Relaxed structures: InAs/In0.1875Ga0.8125As on In0.625Al0.375As(001)

Each layer is strained to the substrate's lattice, and an alloy is one quasirandom cell.

Bulk In0.1875Ga0.8125As, strained in its (001) plane (In0.1875Ga0.8125As), relaxed in r2SCAN+rVV10:
{"group": "Pmm2", "cell": {"a": 8.383, "b": 8.383, "c": 11.095}, "sites": [["As", "2e", 0.2516, 0, 0.1852], ["As", "2e", 0.2625, 0, 0.6925], ["As", "2f", 0.2608, 0.5, 0.6949], ["As", "2f", 0.2624, 0.5, 0.1923], ["As", "2g", 0, 0.2392, 0.9302], ["As", "2g", 0, 0.2501, 0.4223], ["As", "2h", 0.5, 0.2484, 0.4397], ["As", "2h", 0.5, 0.25, 0.9422], ["Ga", "1a", 0, 0, 0.0611], ["Ga", "1c", 0.5, 0, 0.0629], ["Ga", "1c", 0.5, 0, 0.5631], ["Ga", "1d", 0.5, 0.5, 0.0636], ["Ga", "1d", 0.5, 0.5, 0.5638], ["Ga", "4i", 0.2559, 0.2481, 0.3102], ["Ga", "4i", 0.2561, 0.248, 0.8148], ["In", "1a", 0, 0, 0.5621], ["In", "1b", 0, 0.5, 0.0622], ["In", "1b", 0, 0.5, 0.5624]]}

A superlattice of the two layers (48 As, 20 Ga and 28 In atoms), relaxed in r2SCAN:
96
Lattice="8.3835 0 0 0 8.3835 0 0 0 35.4366" pbc="T T T"
In 0 0 0.791
In 4.192 0 0.791
In 0 4.192 0.795
In 4.192 4.192 0.835
As 2.095 0 2.359
As 6.288 0 2.359
As 2.085 4.192 2.376
As 6.298 4.192 2.376
In 2.092 2.092 3.935
In 6.291 2.092 3.935
In 2.092 6.291 3.935
In 6.291 6.291 3.935
As 0 2.094 5.505
As 4.192 2.095 5.498
As 0 6.29 5.505
As 4.192 6.288 5.498
In 0 0 7.072
In 4.192 0 7.067
In 0 4.192 7.071
In 4.192 4.192 7.068
As 2.096 0 8.634
As 6.287 0 8.634
As 2.097 4.192 8.638
As 6.287 4.192 8.638
In 2.095 2.093 10.204
In 6.289 2.093 10.204
In 2.095 6.291 10.204
In 6.289 6.291 10.204
As 0 2.092 11.776
As 4.192 2.085 11.768
As 0 6.292 11.776
As 4.192 6.299 11.768
In 0 4.192 13.339
In 4.192 4.192 13.313
In 0 0 13.354
In 4.192 0 13.356
As 2.094 0 14.93
As 6.29 0 14.93
As 2.111 4.192 14.886
As 6.272 4.192 14.886
In 2.114 2.116 16.476
In 6.27 2.117 16.476
In 2.114 6.267 16.476
In 6.27 6.267 16.476
As 0 2.199 18.021
As 0 6.184 18.021
As 4.192 2.095 18.081
As 4.192 6.289 18.081
Ga 4.192 0 19.432
Ga 4.192 4.192 19.425
In 0 0 19.456
Ga 0 4.192 19.461
As 2.123 4.192 20.812
As 6.261 4.192 20.812
As 2.21 0 20.884
As 6.174 0 20.884
Ga 2.152 2.109 22.199
Ga 6.231 2.109 22.199
Ga 2.152 6.274 22.199
Ga 6.231 6.274 22.199
As 0 2.095 23.443
As 0 6.288 23.443
As 4.192 2.107 23.647
As 4.192 6.276 23.647
In 0 0 25.003
Ga 4.192 0 25.026
In 0 4.192 25.001
Ga 4.192 4.192 25.014
As 2.187 0 26.478
As 6.196 0 26.478
As 2.202 4.192 26.452
As 6.181 4.192 26.452
Ga 2.151 2.112 27.812
Ga 6.233 2.112 27.812
Ga 2.151 6.271 27.812
Ga 6.233 6.271 27.812
As 0 2.186 29.08
As 0 6.198 29.08
As 4.192 2.095 29.24
As 4.192 6.289 29.24
In 0 0 30.542
Ga 0 4.192 30.526
Ga 4.192 0 30.6
Ga 4.192 4.192 30.59
As 2.085 4.192 31.926
As 6.299 4.192 31.926
As 2.177 0 32.012
As 6.207 0 32.012
Ga 2.106 2.115 33.321
Ga 6.277 2.115 33.321
Ga 2.106 6.268 33.321
Ga 6.277 6.268 33.321
As 0 2.098 34.649
As 0 6.286 34.649
As 4.192 2.12 34.675
As 4.192 6.264 34.675
